Relaxed crystal structures

TlSrI3 (Cmcm), relaxed in HSEsol:
{"group": "Cmcm", "cell": {"a": 4.673, "b": 15.158, "c": 11.758}, "sites": [["Tl", "4c", 0, 0.2508, 0.25], ["Sr", "4a", 0, 0, 0], ["I", "4c", 0, 0.9136, 0.25], ["I", "8f", 0, 0.3582, 0.5591]]}

SrZnI4 (I41/a), relaxed in HSEsol:
{"group": "I4_1/a", "origin": 2, "cell": {"a": 7.327, "c": 16.439}, "sites": [["Zn", "4a", 0, 0.25, 0.125], ["Sr", "4b", 0, 0.25, 0.625], ["I", "16f", 0.162, 0.9906, 0.2073]]}

SrZnF4 (I41/a), relaxed in HSEsol:
{"group": "I4_1/a", "origin": 2, "cell": {"a": 5.41, "c": 11.545}, "sites": [["Zn", "4a", 0, 0.25, 0.125], ["Sr", "4b", 0, 0.25, 0.625], ["F", "16f", 0.1641, 0.9959, 0.2102]]}

Sr2ZnWO6 (C2/m), relaxed in HSEsol:
{"group": "I2/m", "cell": {"a": 5.599, "b": 5.548, "c": 7.827, "beta": 90.14}, "sites": [["Zn", "2a", 0, 0, 0], ["W", "2c", 0, 0, 0.5], ["Sr", "4i", 0.5041, 0, 0.2504], ["O", "4i", 0.0597, 0, 0.2613], ["O", "8j", 0.2623, 0.2594, 0.9684]]}

SrLu2ZnO5 (Immm), relaxed in HSEsol:
{"group": "Immm", "cell": {"a": 3.626, "b": 5.568, "c": 11.272}, "sites": [["Zn", "2a", 0, 0, 0], ["Sr", "2c", 0.5, 0.5, 0], ["Lu", "4j", 0.5, 0, 0.2035], ["O", "8l", 0, 0.2479, 0.1503], ["O", "2b", 0.5, 0, 0]]}

SrZnHf2O6 (R3), relaxed in HSEsol:
{"group": "R3", "cell": {"a": 5.494, "c": 14.27}, "sites": [["Sr", "3a", 0, 0, 0.265], ["Zn", "3a", 0, 0, 0.7957], ["Hf", "3a", 0, 0, 0.0099], ["Hf", "3a", 0, 0, 0.5039], ["O", "9b", 0.4383, 0.0161, 0.2458], ["O", "9b", 0.6382, 0.0038, 0.7506]]}

SrLu2ZnO5 (P3m1), relaxed in HSEsol:
{"group": "P3m1", "cell": {"a": 3.495, "c": 11.358}, "sites": [["Sr", "1a", 0, 0, 0], ["Lu", "1b", "1/3", "2/3", 0.257], ["Lu", "1c", "2/3", "1/3", 0.7369], ["Zn", "1a", 0, 0, 0.4825], ["O", "1c", "2/3", "1/3", 0.1167], ["O", "1a", 0, 0, 0.2961], ["O", "1b", "1/3", "2/3", 0.4625], ["O", "1a", 0, 0, 0.6695], ["O", "1b", "1/3", "2/3", 0.8549]]}

SrHg2ZnO4 (I222), relaxed in HSEsol:
{"group": "I222", "cell": {"a": 6.449, "b": 5.856, "c": 6.526}, "sites": [["Sr", "2a", 0, 0, 0], ["Zn", "2c", 0, 0, 0.5], ["Hg", "4j", 0, 0.5, 0.28], ["O", "8k", 0.1483, 0.2012, 0.3038]]}

Sr2ZnWO6 (I4/m), relaxed in HSEsol:
{"group": "I4/m", "cell": {"a": 5.523, "c": 7.964}, "sites": [["Zn", "2a", 0, 0, 0], ["W", "2b", 0, 0, 0.5], ["Sr", "4d", 0, 0.5, 0.25], ["O", "4e", 0, 0, 0.2611], ["O", "8h", 0.3046, 0.2172, 0]]}
